Relaxed structures from a DFT study of interstitial H in a stack of amorphous HfO2 between TaN(001) electrodes

They can include metastable forms and reference structures, such as a clean host or a free molecule. Learned potentials proposed many of the starting structures, and made any amorphous part.

A periodic cell (HHf57N65O114Ta65), relaxed in r2SCAN:
302
Lattice="11.2093 0 0 0 11.2093 0 0.0931 0.4669 27.5963" pbc="T T T"
Ta 7.055 1.593 0.019
Ta 8.606 4.001 -0.002
N 10.981 4.521 0.019
N 8.419 6.268 0.048
Ta 8.22 8.525 0.038
Ta 2.998 0.72 0.142
Ta 4.71 3.131 0.126
Ta 6.347 5.62 0.063
Ta 10.524 6.928 0.051
N 5.794 8.037 0.138
Ta 1.019 9.319 0.071
Ta 9.784 10.891 0.073
N 0.725 0.257 0.197
N 9.31 1.936 0.205
Ta 0.346 2.369 0.212
Ta 1.97 4.802 0.155
Ta 3.558 7.521 0.204
Ta 5.384 10.402 0.172
N 7.595 10.634 0.171
N 3.288 9.756 0.252
Ta 1.573 7.218 2.025
Ta 2.315 2.932 2.126
N 8.893 4.207 2.079
Ta 3.971 5.477 2.07
N 7.96 8.325 2.066
Ta 5 1.146 2.163
Ta 6.724 3.678 2.159
N 6.187 5.84 2.186
Ta 8.383 6.248 2.244
N 10.601 6.704 2.217
Ta 10.133 8.888 2.154
N 2.729 0.809 2.255
Ta 9.156 2.12 2.314
N 0.181 2.315 2.32
N 4.515 3.317 2.302
N 1.175 9.258 2.334
N 5.527 10.171 2.262
N 9.679 11.163 2.259
Ta 0.6 0.091 2.406
N 7.142 1.463 2.416
Ta 10.966 4.534 2.437
N 1.847 5.101 2.413
N 3.681 7.673 2.423
Ta 5.848 8 2.437
Ta 7.663 10.465 2.373
Ta 3.334 9.878 2.454
N 4.182 5.342 4.303
Ta 7.916 8.449 4.278
Ta 2.935 0.588 4.396
N 4.996 1.172 4.403
Ta 0.18 2.59 4.413
N 6.723 3.801 4.365
Ta 8.943 4.12 4.365
Ta 6.244 6.003 4.388
Ta 10.479 6.595 4.384
N 1.48 7.222 4.393
N 10.066 8.692 4.381
Ta 9.83 10.966 4.447
N 0.792 0.52 4.531
N 9.29 1.86 4.515
N 2.389 2.889 4.47
Ta 1.021 9.405 4.547
Ta 5.332 10.205 4.457
Ta 2.067 5.108 4.607
N 8.377 6.279 4.58
Ta 3.756 7.479 4.577
N 7.577 10.634 4.627
Ta 7.094 1.6 4.683
Ta 4.618 3.272 4.655
N 11.106 4.636 4.728
N 5.79 8.126 4.744
N 3.17 9.614 4.674
H 10.998 10.181 5.518
N 8.01 8.392 6.353
N 2.941 0.823 6.569
N 0.124 2.346 6.614
N 8.789 4.266 6.59
Ta 4.004 5.564 6.625
N 6.251 5.792 6.627
N 10.626 6.729 6.632
Ta 5.063 1.271 6.699
Ta 9.152 2.086 6.7
Ta 6.722 3.61 6.671
N 1.867 4.845 6.678
Ta 1.629 7.02 6.709
N 3.681 7.783 6.745
N 1.045 9.12 6.714
N 5.354 10.248 6.678
Ta 0.813 0.235 6.785
N 7.206 1.273 6.817
N 4.417 3.425 6.76
Ta 3.125 9.901 6.815
N 9.655 11.095 6.753
Ta 2.253 2.781 6.934
Ta 5.924 8.021 6.895
Ta 10.918 4.541 6.981
Ta 8.393 6.4 6.992
Ta 10.005 8.834 7.007
Ta 7.557 10.348 7.048
Ta 2.776 0.718 8.831
Ta 4.696 3.215 8.831
Ta 1.969 5.147 8.815
N 4.119 5.451 8.839
N 1.592 7.232 8.83
Ta 0.975 9.338 8.84
N 4.941 1.022 8.896
Ta 7.013 1.708 8.894
N 9.259 1.965 8.853
Ta 0.206 2.525 8.868
N 6.789 3.819 8.867
Ta 9.007 4.135 8.938
Ta 6.247 5.972 8.874
Ta 10.55 6.792 8.924
Ta 3.921 7.638 8.883
Ta 5.432 10.043 8.91
Ta 9.832 11.028 8.885
N 0.651 0.348 9.016
N 3.188 9.738 9.023
N 2.463 2.935 9.14
N 7.588 10.699 9.182
N 11.123 4.704 9.262
N 8.432 6.281 9.28
Ta 7.995 8.466 9.257
N 10.097 8.895 9.312
N 5.952 8.019 9.658
O 6.82 1.436 10.894
O 2.003 5.172 10.928
O 1.116 9.252 10.874
O 3.028 0.76 10.969
O 0.301 2.551 10.998
O 9.15 4.128 10.985
O 6.356 5.746 11.007
O 3.674 7.702 10.989
O 5.067 10.147 11.041
O 9.716 11.226 11.036
O 4.622 3.106 11.083
O 10.461 6.821 11.08
Hf 7.758 10.8 11.327
Hf 2.425 2.998 11.37
Hf 8.361 5.936 11.511
Hf 3.004 9.762 11.466
Hf 11.141 4.681 11.649
Hf 10.458 8.968 11.579
Hf 5.734 7.668 11.743
Hf 5.002 1.034 11.804
Hf 10.835 1.32 12.549
Hf 2.788 6.393 12.477
Hf 5.353 4.215 12.833
O 4.731 6.165 12.809
O 7.51 7.318 12.847
O 0.046 10.543 12.803
O 6.422 11.199 12.841
O 3.186 4.273 13.042
O 2.467 8.352 12.969
O 1.795 1.871 13.063
O 7.331 4.291 13.113
O 9.653 5.46 13.12
O 3.402 10.734 13.25
O 8.934 1.69 13.258
O 0.981 5.734 13.3
O 8.648 9.994 13.286
O 4.969 2.216 13.495
O 10.819 3.324 13.452
O 10.594 8.162 13.506
O 5.321 8.594 13.629
Hf 1.554 3.763 14.11
Hf 8.917 3.7 14.16
Hf 7.618 0.481 14.337
Hf 7.293 8.429 14.508
O 0.168 0.916 14.643
Hf 10.795 6.48 14.624
Hf 3.539 8.853 14.6
Hf 10.491 9.943 14.597
Hf 2.372 0.653 14.707
O 5.331 4.335 15.026
O 3.053 6.922 15.033
O 1.678 9.909 15.11
O 7.027 2.081 15.337
O 2.81 2.695 15.378
O 6.592 10.151 15.356
O 4.225 0.447 15.584
O 9.372 5.307 15.59
Hf 4.871 2.418 15.693
O 0.784 4.981 15.748
O 9.045 8.695 15.704
O 9.097 11.328 15.651
O 6.71 7.072 15.771
O 0.586 7.587 16.035
O 9.435 2.773 16.059
Hf 10.866 1.256 16.545
Hf 6.01 5.468 16.54
O 10.935 10.32 16.632
Hf 2.193 6.176 16.716
O 3.627 9.289 16.702
O 1.698 0.887 16.909
Hf 5.463 10.576 17.019
Hf 1.32 9.218 17.093
O 4.147 5.698 17.198
O 5.759 1.406 17.298
O 7.063 3.874 17.292
Hf 10.155 4.498 17.301
Hf 7.808 1.839 17.372
O 0.364 3.02 17.433
Hf 9.065 9.782 17.478
O 7.402 10.917 17.75
O 4.127 3.064 17.908
O 9.594 0.709 18.072
O 2.24 7.609 18.07
Hf 2.109 2.44 18.208
O 5.644 8.866 18.267
O 8.825 5.591 18.449
O 11.267 5.91 18.464
O 10.79 8.725 18.529
O 9.223 3.13 18.643
O 2.27 4.695 18.578
O 6.193 5.794 18.736
O 8.223 8.299 18.656
O 4.345 11.045 18.724
Hf 3.711 8.938 18.896
O 1.909 9.995 18.942
Hf 4.244 5.048 19.232
Hf 4.964 1.623 19.307
O 6.94 2.276 19.328
Hf 7.519 4.296 19.358
Hf 9.738 7.16 19.402
O 0.799 1.588 19.594
O 4.214 7.104 19.613
Hf 6.452 7.705 19.73
Hf 10 1.578 19.909
O 3.121 2.196 20.089
Hf 1.283 5.653 20.138
O 10.405 10.8 20.362
Hf 0.785 9.622 20.507
O 5.452 3.937 20.606
O 8.385 0.718 20.771
O 8.012 6.652 20.772
O 1.671 7.649 20.874
O 0.757 3.924 20.968
O 3.196 5.345 21.037
O 10.628 6.007 21.033
O 4.212 9.218 20.96
O 7.08 9.268 21.008
O 5.538 0.843 21.092
O 8.424 3.562 21.069
O 10.231 8.525 21.109
Hf 1.589 1.965 21.517
O 5.625 6.868 21.524
Hf 8.869 10.164 21.662
Hf 7.165 1.894 21.813
O 10.666 2.045 21.826
Hf 3.568 7.405 21.846
O 1.691 10.964 21.763
Hf 10.117 4.188 22.029
Hf 5.594 10.243 22.137
Hf 4.591 4.255 22.544
Hf 7.24 6.89 22.704
O 2.902 3.07 22.783
Hf 10.462 7.313 22.765
O 7.181 11.275 22.894
O 9.174 5.762 23.152
O 8.712 8.446 23.18
O 9.856 11.054 23.193
O 5.846 2.598 23.266
O 6.498 5.059 23.332
O 2.655 8.669 23.314
O 8.693 2.688 23.409
O 3.907 6.021 23.377
O 5.924 8.549 23.446
O 4.237 11.132 23.415
O 11.197 3.769 23.643
O 0.802 6.374 23.622
O 1.217 1.344 23.652
Hf 2.329 10.705 23.808
O 11.224 8.885 23.878
Hf 10.392 1.69 24.046
Hf 7.398 3.757 24.699
Hf 2.273 2.921 24.805
Hf 9.575 9.752 24.822
Hf 5.253 1.211 24.883
O 4.235 3.762 24.881
Hf 1.517 7.879 25.009
Hf 11.085 5.047 25.26
O 3.083 1.168 25.359
Hf 4.202 5.766 25.404
O 7.125 1.882 25.487
Hf 5.837 8.599 25.473
O 9.858 0.483 25.608
O 9.124 4.437 25.564
O 2.019 5.166 25.57
O 6.121 6.552 25.552
O 10.756 7 25.638
O 3.723 7.825 25.607
O 7.838 9.002 25.624
O 1.671 9.884 25.561
O 0.386 2.835 25.742
O 5.508 10.577 25.684
N 6.662 4.14 26.68
N 10.351 9.384 26.731
N 5.038 1.647 26.907
N 1.599 7.514 27.325
N 2.619 3.233 27.401
N 4.226 5.774 27.505

A periodic cell (HHf57N65O114Ta65), relaxed in r2SCAN:
302
Lattice="11.2093 0 0 0 11.2093 0 0.0931 0.4669 27.5963" pbc="T T T"
N 11.006 4.53 0.002
Ta 3.026 0.727 0.142
Ta 4.721 3.14 0.124
Ta 6.35 5.636 0.057
N 8.441 6.289 0.081
Ta 10.556 6.948 0.057
N 5.813 8.048 0.134
Ta 8.249 8.539 0.055
Ta 1.055 9.329 0.067
Ta 9.793 10.911 0.081
N 0.758 0.273 0.15
N 9.329 1.92 0.151
Ta 0.356 2.377 0.194
Ta 1.993 4.824 0.157
Ta 3.581 7.523 0.203
N 3.307 9.763 0.242
Ta 5.403 10.414 0.164
N 7.598 10.646 0.165
N 8.953 4.204 2.038
Ta 1.559 7.268 2.032
Ta 2.299 2.946 2.142
Ta 3.999 5.489 2.061
N 7.995 8.326 2.081
N 2.756 0.814 2.249
Ta 5.023 1.168 2.159
Ta 9.104 2.141 2.223
Ta 6.739 3.689 2.174
N 6.207 5.858 2.177
N 10.606 6.724 2.234
Ta 10.149 8.926 2.186
Ta 0.596 0.098 2.305
N 0.151 2.304 2.275
N 4.52 3.328 2.298
Ta 8.394 6.219 2.278
N 5.525 10.187 2.255
N 9.676 11.177 2.339
N 7.136 1.471 2.4
Ta 11.035 4.54 2.397
N 1.893 5.153 2.413
N 3.695 7.675 2.417
Ta 5.875 8.019 2.438
N 1.19 9.293 2.357
Ta 7.647 10.477 2.369
Ta 3.354 9.872 2.451
Ta 8.933 4.249 4.302
N 4.208 5.362 4.301
Ta 7.962 8.515 4.304
N 0.818 0.458 4.428
Ta 2.944 0.577 4.395
N 5.016 1.196 4.412
N 9.227 2.076 4.365
Ta 0.19 2.602 4.354
N 6.739 3.785 4.368
Ta 6.281 6.014 4.376
Ta 10.497 6.636 4.41
N 1.476 7.24 4.386
N 2.389 2.894 4.46
N 10.112 8.838 4.49
Ta 5.32 10.214 4.461
Ta 2.082 5.121 4.609
Ta 3.724 7.478 4.575
Ta 1 9.46 4.612
N 7.553 10.635 4.639
Ta 9.811 11.071 4.579
Ta 7.146 1.558 4.695
Ta 4.622 3.308 4.651
N 11.099 4.655 4.699
N 8.377 6.361 4.652
N 5.794 8.125 4.724
N 3.169 9.611 4.659
H 10.44 1.011 5.709
N 7.973 8.367 6.38
N 2.892 0.855 6.56
Ta 9.185 1.987 6.637
N 0.183 2.464 6.597
Ta 6.7 3.576 6.649
N 8.809 4.168 6.551
Ta 3.998 5.563 6.627
N 6.232 5.767 6.609
N 10.595 6.7 6.63
Ta 0.772 0.2 6.708
Ta 5.046 1.264 6.703
N 1.849 4.893 6.684
Ta 1.594 7.059 6.686
N 3.648 7.78 6.748
N 0.883 9.161 6.684
N 5.293 10.237 6.681
N 7.201 1.256 6.846
N 4.407 3.422 6.758
Ta 3.075 9.892 6.8
N 9.564 10.825 6.808
Ta 5.885 7.984 6.874
Ta 2.255 2.822 6.959
Ta 10.908 4.558 6.999
Ta 8.348 6.342 6.988
Ta 9.941 8.747 7.085
Ta 7.483 10.295 7.103
Ta 2.776 0.729 8.832
N 9.27 1.953 8.806
Ta 4.695 3.206 8.831
Ta 1.954 5.134 8.826
N 4.109 5.446 8.833
N 1.581 7.218 8.831
Ta 0.997 9.315 8.825
N 4.933 1.008 8.907
Ta 7.013 1.683 8.905
Ta 0.236 2.526 8.86
N 6.789 3.781 8.864
Ta 8.999 4.124 8.937
Ta 6.266 5.939 8.872
Ta 3.922 7.625 8.882
Ta 5.414 10.027 8.928
Ta 9.827 11.021 8.896
N 0.649 0.331 8.955
Ta 10.55 6.778 8.954
N 3.183 9.738 9.012
N 2.484 2.938 9.16
N 7.584 10.677 9.217
N 11.109 4.683 9.285
N 8.434 6.27 9.33
Ta 7.982 8.448 9.286
N 10.106 8.893 9.328
N 5.943 7.985 9.671
O 6.82 1.426 10.904
O 1.996 5.159 10.934
O 1.115 9.264 10.858
O 3.016 0.749 10.968
O 0.309 2.525 10.998
O 9.146 4.09 10.986
O 6.331 5.707 11.022
O 3.66 7.689 10.991
O 9.72 11.267 11.042
O 4.621 3.089 11.089
O 10.48 6.805 11.097
O 5.045 10.131 11.05
Hf 7.777 10.797 11.346
Hf 2.423 2.985 11.38
Hf 8.332 5.88 11.536
Hf 2.993 9.752 11.474
Hf 10.46 8.935 11.573
Hf 11.135 4.661 11.654
Hf 5 1.019 11.807
Hf 5.716 7.647 11.754
Hf 10.833 1.304 12.549
Hf 2.775 6.382 12.482
Hf 5.347 4.207 12.824
O 4.717 6.155 12.822
O 7.498 7.306 12.844
O 11.248 10.522 12.799
O 6.418 11.183 12.844
O 3.182 4.259 13.046
O 2.451 8.341 12.972
O 1.795 1.858 13.075
O 7.332 4.287 13.105
O 9.648 5.438 13.126
O 8.927 1.676 13.263
O 0.973 5.717 13.307
O 8.645 9.989 13.297
O 3.393 10.723 13.256
O 4.971 2.206 13.496
O 10.814 3.305 13.46
O 10.583 8.145 13.515
O 5.312 8.584 13.633
Hf 1.549 3.75 14.116
Hf 8.91 3.678 14.168
Hf 7.609 0.475 14.344
Hf 7.288 8.421 14.505
O 0.161 0.895 14.644
Hf 10.787 6.466 14.629
Hf 3.528 8.838 14.604
Hf 10.481 9.932 14.593
Hf 2.368 0.641 14.715
O 5.333 4.328 15.023
O 3.042 6.908 15.033
O 1.674 9.894 15.115
O 7.033 2.088 15.334
O 2.807 2.688 15.389
O 6.589 10.142 15.359
O 4.225 0.441 15.585
O 9.364 5.294 15.595
Hf 4.87 2.414 15.69
O 9.036 8.687 15.706
O 9.086 11.323 15.66
O 0.776 4.967 15.755
O 6.709 7.065 15.769
O 0.58 7.571 16.04
O 9.437 2.762 16.064
Hf 10.863 1.243 16.546
Hf 6.009 5.461 16.538
O 10.928 10.308 16.629
Hf 2.186 6.164 16.72
O 3.627 9.278 16.701
O 1.695 0.874 16.908
Hf 5.46 10.571 17.019
Hf 1.31 9.205 17.096
O 4.147 5.695 17.195
O 5.762 1.402 17.292
O 7.063 3.868 17.294
Hf 10.156 4.489 17.302
Hf 7.81 1.832 17.373
O 0.362 3.007 17.435
Hf 9.058 9.775 17.477
O 7.398 10.913 17.756
O 4.13 3.061 17.903
O 9.595 0.699 18.075
O 2.238 7.599 18.073
Hf 2.112 2.432 18.201
O 5.644 8.864 18.267
O 8.828 5.584 18.452
O 11.268 5.904 18.462
O 10.787 8.719 18.528
O 9.223 3.122 18.644
O 2.27 4.689 18.572
O 6.195 5.793 18.733
O 8.221 8.29 18.653
O 4.339 11.043 18.719
Hf 3.71 8.932 18.891
O 1.907 9.987 18.94
Hf 4.245 5.043 19.226
Hf 4.964 1.618 19.301
O 6.94 2.269 19.33
Hf 7.517 4.292 19.355
Hf 9.737 7.156 19.402
O 0.806 1.579 19.592
O 4.216 7.1 19.61
Hf 6.453 7.703 19.729
Hf 10.008 1.574 19.907
O 3.125 2.198 20.083
Hf 1.284 5.65 20.134
O 10.412 10.797 20.365
Hf 0.789 9.62 20.51
O 5.457 3.938 20.601
O 8.393 0.717 20.772
O 8.015 6.655 20.771
O 1.673 7.647 20.873
O 0.757 3.921 20.959
O 3.198 5.341 21.032
O 10.633 6.008 21.032
O 4.217 9.216 20.954
O 7.087 9.267 21.007
O 5.539 0.839 21.085
O 8.421 3.564 21.068
O 10.234 8.525 21.108
Hf 1.593 1.965 21.512
O 5.628 6.87 21.524
Hf 8.876 10.164 21.665
Hf 7.163 1.894 21.8
O 10.671 2.043 21.823
Hf 3.571 7.404 21.839
O 1.698 10.963 21.76
Hf 10.117 4.188 22.025
Hf 5.601 10.24 22.132
Hf 4.597 4.258 22.536
Hf 7.247 6.896 22.704
O 2.91 3.072 22.774
Hf 10.468 7.316 22.763
O 7.179 11.283 22.892
O 9.175 5.768 23.146
O 8.723 8.45 23.184
O 9.861 11.056 23.194
O 5.852 2.604 23.255
O 6.498 5.067 23.334
O 2.666 8.668 23.31
O 8.706 2.698 23.405
O 3.91 6.024 23.371
O 5.941 8.555 23.446
O 4.244 11.132 23.409
O 1.226 1.346 23.648
O 11.205 3.776 23.633
O 0.808 6.375 23.622
Hf 2.338 10.706 23.804
O 11.241 8.888 23.874
Hf 10.402 1.693 24.042
Hf 7.413 3.768 24.69
Hf 2.288 2.925 24.793
Hf 9.598 9.755 24.829
Hf 5.263 1.216 24.868
O 4.241 3.769 24.873
Hf 1.536 7.877 25.007
O 3.099 1.176 25.348
Hf 11.105 5.057 25.252
Hf 4.231 5.775 25.392
O 7.137 1.891 25.471
O 6.149 6.566 25.547
Hf 5.862 8.612 25.474
O 9.883 0.481 25.605
O 9.136 4.46 25.555
O 2.039 5.191 25.571
O 10.774 7.012 25.644
O 3.746 7.83 25.605
O 7.862 9.01 25.638
O 1.693 9.881 25.558
O 0.404 2.853 25.727
O 5.521 10.586 25.676
N 6.664 4.152 26.667
N 10.375 9.394 26.741
N 5.056 1.657 26.894
N 1.624 7.525 27.329
N 2.625 3.24 27.408
N 4.238 5.772 27.49
Ta 7.154 2.065 27.592
Ta 8.702 4.513 27.578

A periodic cell (HHf57N65O114Ta65), relaxed in r2SCAN:
302
Lattice="11.2093 0 0 0 11.2093 0 0.0931 0.4669 27.5963" pbc="T T T"
N 10.984 4.526 0.025
Ta 6.361 5.64 0.049
Ta 10.514 6.932 0.05
Ta 8.223 8.524 0.02
Ta 0.979 9.325 0.044
Ta 2.917 0.639 0.098
N 8.424 6.278 0.055
N 5.819 8.016 0.133
N 3.197 9.751 0.074
Ta 9.754 10.889 0.067
N 0.67 0.258 0.177
N 9.316 1.951 0.202
Ta 0.343 2.37 0.223
Ta 1.986 4.834 0.151
Ta 3.511 7.695 0.175
Ta 5.393 10.285 0.17
N 7.58 10.637 0.158
Ta 4.958 1.2 1.888
Ta 1.593 7.243 2.013
Ta 2.352 2.85 2.113
Ta 6.705 3.665 2.096
N 8.828 4.197 2.101
Ta 3.978 5.301 2.056
N 7.979 8.353 2.051
N 6.206 5.835 2.188
N 10.637 6.697 2.204
Ta 10.137 8.889 2.161
N 2.773 0.676 2.325
N 7.156 1.479 2.319
Ta 9.245 2.106 2.336
N 4.522 3.276 2.257
Ta 8.429 6.276 2.274
N 1.172 9.283 2.333
Ta 3.365 9.75 2.294
N 5.459 10.232 2.335
N 9.617 11.112 2.257
Ta 0.568 0.107 2.392
N 0.237 2.313 2.356
Ta 10.93 4.505 2.415
N 1.831 5.04 2.379
N 3.739 7.518 2.354
Ta 5.871 8.006 2.4
Ta 7.56 10.464 2.357
N 4.971 1.209 3.898
N 4.2 5.251 4.319
Ta 7.93 8.433 4.277
N 6.72 3.736 4.361
Ta 8.928 4.1 4.374
Ta 6.21 5.99 4.408
Ta 10.484 6.589 4.368
N 1.497 7.191 4.374
N 0.838 0.441 4.5
N 9.191 1.838 4.535
Ta 0.114 2.536 4.457
N 2.394 2.869 4.478
Ta 2.088 5.089 4.544
Ta 3.768 7.446 4.536
N 10.11 8.758 4.499
N 3.204 9.699 4.539
Ta 5.353 10.275 4.475
Ta 9.889 10.951 4.467
Ta 3.043 0.727 4.617
Ta 7.005 1.524 4.612
N 8.364 6.257 4.591
Ta 1.002 9.434 4.566
N 7.626 10.581 4.612
Ta 4.655 3.124 4.691
N 11.103 4.614 4.701
N 5.791 8.155 4.71
H 5.93 0.423 5.482
N 7.996 8.368 6.35
N 0.17 2.3 6.622
N 8.721 4.243 6.566
N 1.759 4.946 6.621
Ta 3.972 5.534 6.625
N 6.219 5.777 6.626
N 0.961 9.109 6.648
Ta 0.716 11.313 6.622
N 2.74 0.885 6.715
Ta 4.931 1.106 6.748
Ta 9.229 2.114 6.705
Ta 6.675 3.579 6.713
N 10.604 6.694 6.651
Ta 1.631 7.042 6.677
N 3.694 7.775 6.705
N 9.729 11.03 6.656
N 7.25 1.306 6.823
N 4.408 3.377 6.779
Ta 3.11 9.875 6.789
N 5.376 10.153 6.832
Ta 2.217 2.948 6.917
Ta 5.934 8.013 6.889
Ta 10.841 4.518 6.96
Ta 8.371 6.369 6.998
Ta 9.993 8.796 6.99
Ta 7.632 10.369 7.046
Ta 0.21 2.525 8.832
Ta 1.96 5.103 8.801
N 4.118 5.432 8.849
N 1.587 7.208 8.795
Ta 1.017 9.285 8.795
N 0.65 0.31 8.856
Ta 2.783 0.648 8.851
N 4.899 1.032 8.897
Ta 6.993 1.728 8.895
N 9.242 1.933 8.854
Ta 4.736 3.248 8.866
N 6.8 3.834 8.93
Ta 8.977 4.108 8.947
Ta 6.255 5.949 8.883
Ta 10.523 6.798 8.922
Ta 3.913 7.612 8.871
Ta 9.764 11.014 8.862
N 3.21 9.716 9.034
Ta 5.454 9.944 8.977
N 2.477 2.88 9.121
N 11.099 4.707 9.238
Ta 7.987 8.438 9.247
N 7.548 10.69 9.19
N 8.426 6.261 9.308
N 10.115 8.906 9.314
N 5.939 7.95 9.715
O 1.108 9.266 10.837
O 6.79 1.41 10.898
O 1.996 5.143 10.911
O 3.003 0.721 10.969
O 0.31 2.527 10.978
O 9.153 4.107 10.99
O 6.341 5.705 11.047
O 3.653 7.672 10.989
O 9.743 11.221 11.016
O 4.614 3.083 11.096
O 10.461 6.82 11.086
O 5.032 10.11 11.071
Hf 7.785 10.807 11.325
Hf 2.417 2.991 11.36
Hf 8.351 5.91 11.529
Hf 2.984 9.731 11.484
Hf 11.137 4.669 11.641
Hf 10.454 8.963 11.568
Hf 4.991 1.001 11.829
Hf 5.725 7.639 11.783
Hf 10.848 1.311 12.538
Hf 2.78 6.373 12.459
Hf 5.36 4.209 12.824
O 4.716 6.157 12.839
O 0.063 10.533 12.797
O 6.431 11.171 12.841
O 7.51 7.309 12.863
O 3.188 4.261 13.029
O 2.456 8.331 12.981
O 1.807 1.862 13.058
O 7.34 4.282 13.122
O 9.658 5.447 13.123
O 8.941 1.675 13.246
O 0.982 5.722 13.296
O 8.667 9.993 13.286
O 3.4 10.724 13.259
O 10.823 3.31 13.445
O 4.987 2.203 13.5
O 10.603 8.155 13.51
O 5.318 8.586 13.661
Hf 1.559 3.754 14.103
Hf 8.925 3.688 14.168
Hf 7.626 0.48 14.337
Hf 7.299 8.432 14.518
O 0.18 0.913 14.64
Hf 10.8 6.474 14.622
Hf 3.529 8.833 14.622
Hf 10.5 9.94 14.591
Hf 2.379 0.645 14.711
O 5.337 4.332 15.023
O 3.05 6.917 15.061
O 1.681 9.9 15.125
O 7.048 2.088 15.336
O 2.821 2.688 15.366
O 6.607 10.156 15.371
O 4.234 0.443 15.588
O 9.379 5.303 15.593
Hf 4.879 2.417 15.686
O 0.787 4.965 15.749
O 9.054 8.696 15.702
O 9.104 11.33 15.65
O 6.725 7.076 15.783
O 0.589 7.573 16.043
O 9.455 2.775 16.069
Hf 10.882 1.259 16.543
Hf 6.021 5.467 16.535
O 10.943 10.327 16.626
Hf 2.183 6.166 16.732
O 3.624 9.291 16.721
O 1.709 0.899 16.922
Hf 5.469 10.59 17.027
Hf 1.304 9.203 17.112
O 4.154 5.7 17.192
O 5.768 1.418 17.296
O 7.085 3.883 17.288
Hf 10.164 4.499 17.309
Hf 7.821 1.843 17.379
O 0.371 3.016 17.467
Hf 9.071 9.788 17.469
O 7.411 10.934 17.761
O 4.132 3.067 17.919
O 9.616 0.714 18.072
O 2.24 7.601 18.091
Hf 2.122 2.442 18.234
O 5.649 8.893 18.277
O 8.839 5.596 18.456
O 0.072 5.914 18.462
O 10.772 8.718 18.489
O 2.278 4.702 18.582
O 9.241 3.137 18.667
O 6.209 5.81 18.724
O 8.219 8.309 18.652
O 4.341 11.069 18.733
Hf 3.712 8.952 18.901
O 1.898 9.99 18.966
Hf 4.255 5.071 19.212
Hf 4.983 1.639 19.319
O 6.95 2.288 19.317
Hf 7.526 4.301 19.361
Hf 9.741 7.177 19.393
O 0.855 1.599 19.642
O 4.234 7.126 19.609
Hf 6.458 7.722 19.726
Hf 10.049 1.576 19.904
O 3.162 2.251 20.139
Hf 1.3 5.685 20.136
O 10.435 10.803 20.353
O 5.479 3.971 20.572
Hf 0.824 9.654 20.569
O 8.418 0.75 20.764
O 8.021 6.684 20.774
O 1.697 7.663 20.887
O 0.801 3.959 20.999
O 3.221 5.366 21.029
O 10.638 6.018 21.022
O 4.222 9.234 20.975
O 7.076 9.283 21.01
O 5.566 0.864 21.109
O 8.402 3.593 21.098
O 10.255 8.539 21.103
O 5.626 6.853 21.525
Hf 1.632 2.048 21.564
Hf 8.877 10.182 21.65
O 10.688 2.076 21.826
O 1.719 11.008 21.794
Hf 7.199 1.885 21.859
Hf 3.587 7.423 21.866
Hf 10.12 4.208 22.016
Hf 5.599 10.267 22.155
Hf 4.653 4.302 22.47
Hf 7.247 6.917 22.699
Hf 10.456 7.321 22.757
O 2.978 3.149 22.891
O 7.236 11.256 22.879
O 9.158 5.777 23.137
O 8.707 8.467 23.163
O 9.896 11.068 23.172
O 5.836 2.634 23.283
O 6.502 5.075 23.317
O 2.665 8.706 23.31
O 8.691 2.665 23.42
O 3.924 6.002 23.394
O 5.904 8.559 23.438
O 4.27 11.207 23.442
O 11.166 3.792 23.643
O 0.804 6.393 23.617
O 1.26 1.401 23.667
Hf 2.36 10.748 23.817
O 11.202 8.884 23.861
Hf 10.416 1.705 24.045
Hf 7.412 3.784 24.674
Hf 9.563 9.775 24.804
Hf 2.296 2.958 24.899
Hf 5.215 1.282 24.988
Hf 1.5 7.91 24.997
O 4.32 3.683 25.21
Hf 11.092 5.057 25.263
O 3.076 1.16 25.419
Hf 4.195 5.787 25.43
O 7.105 1.91 25.482
O 9.138 4.458 25.549
O 2.038 5.144 25.545
O 6.12 6.566 25.54
Hf 5.822 8.621 25.472
O 1.616 9.916 25.523
O 9.836 0.501 25.595
O 10.754 7.005 25.636
O 3.708 7.859 25.602
O 7.83 9.011 25.607
O 0.379 2.848 25.741
O 5.512 10.608 25.653
N 6.728 4.16 26.658
N 10.337 9.388 26.706
N 5.062 1.611 27.107
N 1.584 7.532 27.303
N 2.599 3.233 27.38
N 4.221 5.936 27.532
Ta 7.214 2.121 27.587
Ta 4.798 3.719 27.573
Ta 8.715 4.495 27.586
